Relaxed structures from a DFT study of CH3CHCH2 adsorbed on Si-terminated NbSi2(10-12)

They can include metastable forms and reference structures, such as a clean host or a free molecule. Learned potentials proposed many of the starting structures, and made any amorphous part.

A slab (C3H6Nb27Si60), relaxed in rev-vdW-DF2 with the first 45 atoms held:
96
Lattice="14.3393 0 0 -4.658 10.7008 0 0 0 25" pbc="T T F"
Si 10.837 1.617 6
Si 6.56 2.243 6.037
Si -0.275 5.184 6
Si 9.787 5.81 6.037
Si 2.952 8.751 6
Si -1.325 9.377 6.037
Si 13.782 0.504 6.487
Si 2.67 4.071 6.487
Si 5.897 7.638 6.487
Nb 8.364 0.541 6.881
Si 4.105 1.081 6.863
Nb 11.592 4.108 6.881
Si 7.332 4.648 6.863
Nb 0.479 7.674 6.881
Si 10.559 8.215 6.863
Nb 0.284 2.986 7.313
Nb 3.511 6.553 7.313
Nb 6.738 10.12 7.313
Nb 1.702 0.082 7.744
Nb 4.929 3.648 7.744
Nb 8.156 7.215 7.744
Si 9.119 3.031 7.763
Si -1.993 6.598 7.763
Si 1.234 10.165 7.763
Si 12.238 1.901 8.138
Si 1.126 5.468 8.138
Si 4.353 9.035 8.138
Si 6.803 2.023 8.588
Si 2.526 2.649 8.626
Si 10.03 5.59 8.588
Si 5.753 6.216 8.626
Si -1.082 9.157 8.588
Si 8.981 9.783 8.626
Si 9.748 0.911 9.076
Si -1.364 4.478 9.076
Si 1.863 8.045 9.076
Nb 4.331 0.947 9.47
Si 0.071 1.487 9.451
Nb 7.558 4.514 9.47
Si 3.298 5.054 9.451
Nb 10.785 8.081 9.47
Si 6.525 8.621 9.451
Nb 10.589 3.393 9.901
Nb -0.523 6.96 9.901
Nb 2.704 10.526 9.901
Nb 12.009 0.488 10.303
Si 5.073 3.423 10.311
Nb 0.892 4.062 10.307
Si 8.322 7.009 10.311
Nb 4.128 7.627 10.31
Si -2.798 10.562 10.318
Si 8.22 2.293 10.698
Si 11.456 5.874 10.706
Si 0.337 9.44 10.71
Si 2.721 2.432 11.24
Si 12.839 3.062 11.169
Si 1.722 6.639 11.18
Si 4.951 10.194 11.18
Si 5.95 6.004 11.286
Si 9.18 9.571 11.25
Si 5.704 1.332 11.701
Si 8.933 4.889 11.743
Si -2.168 8.469 11.708
Nb 0.311 1.382 12.036
Nb 3.531 4.954 12.032
Nb 6.765 8.528 12.032
Si 10.478 1.91 12.242
Si -0.648 5.469 12.204
Si 2.57 9.024 12.223
Nb 3.357 0.211 12.399
Nb 6.564 3.761 12.366
Nb 9.827 7.342 12.384
Nb 7.962 0.878 12.839
Nb 11.223 4.468 12.84
Si 12.263 0.229 12.947
Si 1.155 3.798 12.944
Nb 0.083 8.023 12.865
Si 4.381 7.361 12.951
Si 4.171 2.643 13.202
Si 7.495 6.278 13.214
Si -3.689 9.775 13.2
Si 12.829 2.609 13.562
Si 8.869 3.265 13.596
Si 1.679 6.156 13.575
Si -2.192 6.864 13.599
Si 4.925 9.747 13.58
Si 1.041 10.436 13.601
H 6.359 4.289 14.536
C 7.164 5.074 14.707
C 8.441 4.341 15.184
H 9.234 5.074 15.409
H 6.688 5.669 15.513
H 7.417 2.701 16.2
C 8.182 3.466 16.411
H 9.096 2.946 16.733
H 7.825 4.081 17.254

A slab (C3H6Nb27Si60), relaxed in rev-vdW-DF2 with the first 45 atoms held:
96
Lattice="14.3393 0 0 -4.658 10.7008 0 0 0 25" pbc="T T F"
Si 10.837 1.617 6
Si 6.56 2.243 6.037
Si -0.275 5.184 6
Si 9.787 5.81 6.037
Si 2.952 8.751 6
Si -1.325 9.377 6.037
Si 13.782 0.504 6.487
Si 2.67 4.071 6.487
Si 5.897 7.638 6.487
Nb 8.364 0.541 6.881
Si 4.105 1.081 6.863
Nb 11.592 4.108 6.881
Si 7.332 4.648 6.863
Nb 0.479 7.674 6.881
Si 10.559 8.215 6.863
Nb 0.284 2.986 7.313
Nb 3.511 6.553 7.313
Nb 6.738 10.12 7.313
Nb 1.702 0.082 7.744
Nb 4.929 3.648 7.744
Nb 8.156 7.215 7.744
Si 9.119 3.031 7.763
Si -1.993 6.598 7.763
Si 1.234 10.165 7.763
Si 12.238 1.901 8.138
Si 1.126 5.468 8.138
Si 4.353 9.035 8.138
Si 6.803 2.023 8.588
Si 2.526 2.649 8.626
Si 10.03 5.59 8.588
Si 5.753 6.216 8.626
Si -1.082 9.157 8.588
Si 8.981 9.783 8.626
Si 9.748 0.911 9.076
Si -1.364 4.478 9.076
Si 1.863 8.045 9.076
Nb 4.331 0.947 9.47
Si 0.071 1.487 9.451
Nb 7.558 4.514 9.47
Si 3.298 5.054 9.451
Nb 10.785 8.081 9.47
Si 6.525 8.621 9.451
Nb 10.589 3.393 9.901
Nb -0.523 6.96 9.901
Nb 2.704 10.526 9.901
Nb 11.999 0.494 10.309
Si 5.085 3.452 10.306
Nb 0.897 4.058 10.311
Si 8.316 7.002 10.318
Nb 4.12 7.629 10.311
Si -2.82 10.555 10.297
Si 8.229 2.298 10.71
Si 11.45 5.872 10.71
Si 0.342 9.419 10.696
Si 12.838 3.061 11.175
Si 5.952 6.023 11.248
Si 1.728 6.615 11.178
Si 4.941 10.205 11.172
Si 2.727 2.452 11.315
Si 9.172 9.566 11.261
Si 5.718 1.335 11.685
Si 8.959 4.911 11.685
Si -2.182 8.452 11.705
Nb 0.319 1.379 12.035
Nb 3.561 4.948 12.038
Nb 6.755 8.528 12.037
Si 10.434 1.902 12.192
Si -0.656 5.458 12.221
Si 2.565 9.058 12.244
Nb 3.323 0.193 12.328
Nb 6.613 3.8 12.338
Nb 9.812 7.34 12.403
Nb 0.079 7.994 12.841
Si 12.246 0.242 12.944
Nb 7.953 0.914 12.889
Nb 11.193 4.445 12.858
Si 1.149 3.792 12.961
Si 4.376 7.357 12.96
Si 7.445 6.211 13.184
Si -3.671 9.773 13.197
Si 4.389 2.65 13.284
Si 12.82 2.599 13.576
Si 8.915 3.348 13.601
Si 1.709 6.167 13.577
Si -2.192 6.863 13.605
Si 4.926 9.755 13.559
Si 0.902 10.389 13.556
H 7.053 1.451 14.88
C 6.052 0.93 14.96
C 4.951 2.027 15.076
H 3.308 0.645 15.502
H 5.399 2.918 15.556
H 6.147 0.36 15.901
C 3.773 1.549 15.931
H 2.99 2.319 16.003
H 4.104 1.306 16.955

A slab (C3H6Nb27Si60), relaxed in rev-vdW-DF2 with the first 45 atoms held:
96
Lattice="14.3393 0 0 -4.658 10.7008 0 0 0 25" pbc="T T F"
Si 10.837 1.617 6
Si 6.56 2.243 6.037
Si -0.275 5.184 6
Si 9.787 5.81 6.037
Si 2.952 8.751 6
Si -1.325 9.377 6.037
Si 13.782 0.504 6.487
Si 2.67 4.071 6.487
Si 5.897 7.638 6.487
Nb 8.364 0.541 6.881
Si 4.105 1.081 6.863
Nb 11.592 4.108 6.881
Si 7.332 4.648 6.863
Nb 0.479 7.674 6.881
Si 10.559 8.215 6.863
Nb 0.284 2.986 7.313
Nb 3.511 6.553 7.313
Nb 6.738 10.12 7.313
Nb 1.702 0.082 7.744
Nb 4.929 3.648 7.744
Nb 8.156 7.215 7.744
Si 9.119 3.031 7.763
Si -1.993 6.598 7.763
Si 1.234 10.165 7.763
Si 12.238 1.901 8.138
Si 1.126 5.468 8.138
Si 4.353 9.035 8.138
Si 6.803 2.023 8.588
Si 2.526 2.649 8.626
Si 10.03 5.59 8.588
Si 5.753 6.216 8.626
Si -1.082 9.157 8.588
Si 8.981 9.783 8.626
Si 9.748 0.911 9.076
Si -1.364 4.478 9.076
Si 1.863 8.045 9.076
Nb 4.331 0.947 9.47
Si 0.071 1.487 9.451
Nb 7.558 4.514 9.47
Si 3.298 5.054 9.451
Nb 10.785 8.081 9.47
Si 6.525 8.621 9.451
Nb 10.589 3.393 9.901
Nb -0.523 6.96 9.901
Nb 2.704 10.526 9.901
Nb 12.009 0.488 10.302
Si 5.074 3.424 10.31
Nb 0.891 4.061 10.307
Si 8.322 7.01 10.311
Nb 4.128 7.626 10.308
Si -2.798 10.562 10.318
Si 8.22 2.293 10.698
Si 11.456 5.873 10.705
Si 0.337 9.44 10.709
Si 2.721 2.431 11.241
Si 12.838 3.061 11.169
Si 1.723 6.638 11.18
Si 4.95 10.193 11.179
Si 5.951 6.005 11.292
Si 9.18 9.572 11.251
Si 5.702 1.331 11.704
Si 8.931 4.89 11.745
Si -2.167 8.469 11.707
Nb 0.311 1.382 12.036
Nb 3.531 4.954 12.031
Nb 6.766 8.528 12.033
Si 10.476 1.913 12.245
Si -0.648 5.469 12.203
Si 2.569 9.026 12.223
Nb 3.357 0.21 12.399
Nb 6.559 3.757 12.366
Nb 9.829 7.343 12.382
Nb 7.963 0.878 12.839
Nb 11.223 4.468 12.839
Si 12.26 0.231 12.945
Si 1.154 3.799 12.943
Si 4.376 7.365 12.945
Nb 0.084 8.023 12.864
Si 4.17 2.643 13.203
Si 7.501 6.281 13.22
Si -3.688 9.775 13.2
Si 12.829 2.61 13.561
Si 8.86 3.271 13.598
Si 1.682 6.157 13.576
Si -2.191 6.865 13.598
Si 4.931 9.751 13.581
Si 1.041 10.436 13.603
H 6.394 4.326 14.522
C 7.167 5.128 14.763
C 8.463 4.377 15.152
H 9.262 5.075 15.45
H 5.58 6.371 15.629
C 6.531 5.904 15.927
H 8.268 3.706 16.008
H 7.21 6.701 16.267
H 6.332 5.23 16.776

A slab (C3H6Nb27Si60), relaxed in rev-vdW-DF2 with the first 45 atoms held:
96
Lattice="14.3393 0 0 -4.658 10.7008 0 0 0 25" pbc="T T F"
Si 10.837 1.617 6
Si 6.56 2.243 6.037
Si -0.275 5.184 6
Si 9.787 5.81 6.037
Si 2.952 8.751 6
Si -1.325 9.377 6.037
Si 13.782 0.504 6.487
Si 2.67 4.071 6.487
Si 5.897 7.638 6.487
Nb 8.364 0.541 6.881
Si 4.105 1.081 6.863
Nb 11.592 4.108 6.881
Si 7.332 4.648 6.863
Nb 0.479 7.674 6.881
Si 10.559 8.215 6.863
Nb 0.284 2.986 7.313
Nb 3.511 6.553 7.313
Nb 6.738 10.12 7.313
Nb 1.702 0.082 7.744
Nb 4.929 3.648 7.744
Nb 8.156 7.215 7.744
Si 9.119 3.031 7.763
Si -1.993 6.598 7.763
Si 1.234 10.165 7.763
Si 12.238 1.901 8.138
Si 1.126 5.468 8.138
Si 4.353 9.035 8.138
Si 6.803 2.023 8.588
Si 2.526 2.649 8.626
Si 10.03 5.59 8.588
Si 5.753 6.216 8.626
Si -1.082 9.157 8.588
Si 8.981 9.783 8.626
Si 9.748 0.911 9.076
Si -1.364 4.478 9.076
Si 1.863 8.045 9.076
Nb 4.331 0.947 9.47
Si 0.071 1.487 9.451
Nb 7.558 4.514 9.47
Si 3.298 5.054 9.451
Nb 10.785 8.081 9.47
Si 6.525 8.621 9.451
Nb 10.589 3.393 9.901
Nb -0.523 6.96 9.901
Nb 2.704 10.526 9.901
Nb 12.013 0.494 10.31
Si 5.086 3.427 10.319
Nb 0.897 4.054 10.3
Si 8.301 6.99 10.311
Nb 4.119 7.628 10.307
Si -2.79 10.573 10.313
Si 8.222 2.306 10.708
Si 11.448 5.862 10.699
Si 0.343 9.441 10.704
Si 12.835 3.063 11.179
Si 5.948 5.996 11.238
Si 1.727 6.627 11.172
Si 4.95 10.208 11.18
Si 2.726 2.434 11.252
Si 9.178 9.569 11.281
Si 5.715 1.335 11.71
Si 8.932 4.898 11.702
Si -2.186 8.455 11.76
Nb 0.308 1.394 12.032
Nb 3.539 4.947 12.037
Nb 6.756 8.521 12.03
Si 10.458 1.891 12.223
Si -0.637 5.478 12.242
Si 2.587 9.034 12.206
Nb 3.37 0.204 12.391
Nb 6.585 3.775 12.399
Nb 9.791 7.327 12.369
Nb 11.192 4.455 12.842
Nb 0.115 8.031 12.837
Si 12.268 0.23 12.949
Nb 7.971 0.891 12.863
Si 1.146 3.798 12.94
Si 4.385 7.362 12.944
Si 4.195 2.639 13.205
Si 7.395 6.208 13.2
Si -3.635 9.845 13.22
Si 12.818 2.623 13.579
Si 8.93 3.302 13.601
Si 1.712 6.17 13.567
Si -2.237 6.858 13.637
Si 4.903 9.72 13.574
Si 1.045 10.421 13.588
H 9.434 7.897 14.45
C 10.271 8.633 14.686
C -2.861 7.835 15.231
H 9.766 9.235 15.469
H -1.495 9.524 15.476
H 11.081 7.018 15.862
C -1.896 8.678 16.055
H -1.042 8.081 16.411
H -2.409 9.095 16.939

A slab (C3H6Nb27Si60), relaxed in rev-vdW-DF2 with the first 45 atoms held:
96
Lattice="14.3393 0 0 -4.658 10.7008 0 0 0 25" pbc="T T F"
Si 10.837 1.617 6
Si 6.56 2.243 6.037
Si -0.275 5.184 6
Si 9.787 5.81 6.037
Si 2.952 8.751 6
Si -1.325 9.377 6.037
Si 13.782 0.504 6.487
Si 2.67 4.071 6.487
Si 5.897 7.638 6.487
Nb 8.364 0.541 6.881
Si 4.105 1.081 6.863
Nb 11.592 4.108 6.881
Si 7.332 4.648 6.863
Nb 0.479 7.674 6.881
Si 10.559 8.215 6.863
Nb 0.284 2.986 7.313
Nb 3.511 6.553 7.313
Nb 6.738 10.12 7.313
Nb 1.702 0.082 7.744
Nb 4.929 3.648 7.744
Nb 8.156 7.215 7.744
Si 9.119 3.031 7.763
Si -1.993 6.598 7.763
Si 1.234 10.165 7.763
Si 12.238 1.901 8.138
Si 1.126 5.468 8.138
Si 4.353 9.035 8.138
Si 6.803 2.023 8.588
Si 2.526 2.649 8.626
Si 10.03 5.59 8.588
Si 5.753 6.216 8.626
Si -1.082 9.157 8.588
Si 8.981 9.783 8.626
Si 9.748 0.911 9.076
Si -1.364 4.478 9.076
Si 1.863 8.045 9.076
Nb 4.331 0.947 9.47
Si 0.071 1.487 9.451
Nb 7.558 4.514 9.47
Si 3.298 5.054 9.451
Nb 10.785 8.081 9.47
Si 6.525 8.621 9.451
Nb 10.589 3.393 9.901
Nb -0.523 6.96 9.901
Nb 2.704 10.526 9.901
Nb 12 0.495 10.304
Si 5.09 3.423 10.315
Si 8.317 6.988 10.324
Nb 4.12 7.632 10.309
Si -2.799 10.554 10.319
Nb 0.888 4.07 10.392
Si 8.214 2.307 10.712
Si 11.456 5.869 10.723
Si 0.332 9.448 10.705
Si 2.738 2.405 11.188
Si 12.835 3.075 11.187
Si 5.961 5.996 11.242
Si 1.718 6.614 11.19
Si 9.165 9.555 11.242
Si 4.95 10.194 11.162
Si 5.684 1.33 11.73
Si 8.926 4.893 11.714
Si -2.184 8.461 11.717
Nb 0.304 1.383 12.04
Nb 3.558 4.954 11.995
Nb 6.747 8.51 12.052
Si 10.458 1.905 12.21
Si -0.682 5.479 12.173
Si 2.562 9.075 12.199
Nb 3.341 0.21 12.411
Nb 6.572 3.77 12.407
Nb 9.806 7.337 12.417
Nb 0.104 8.044 12.832
Si 12.246 0.219 12.931
Nb 7.955 0.901 12.864
Nb 11.185 4.446 12.866
Si 4.35 7.464 12.934
Si 1.371 3.751 13.077
Si 4.085 2.693 13.197
Si 7.411 6.203 13.208
Si -3.715 9.778 13.191
Si 12.77 2.547 13.561
Si 8.906 3.3 13.608
Si -2.169 6.862 13.601
Si 5.017 9.873 13.573
Si 1.025 10.432 13.617
Si 2.111 6.538 13.686
C 1.066 4.305 14.922
H 0.01 4.593 15.046
C 1.996 5.465 15.299
H 3.017 5.075 15.461
H 1.236 3.412 15.552
H 0.527 6.685 16.349
C 1.525 6.251 16.522
H 2.214 7.075 16.765
H 1.459 5.594 17.405
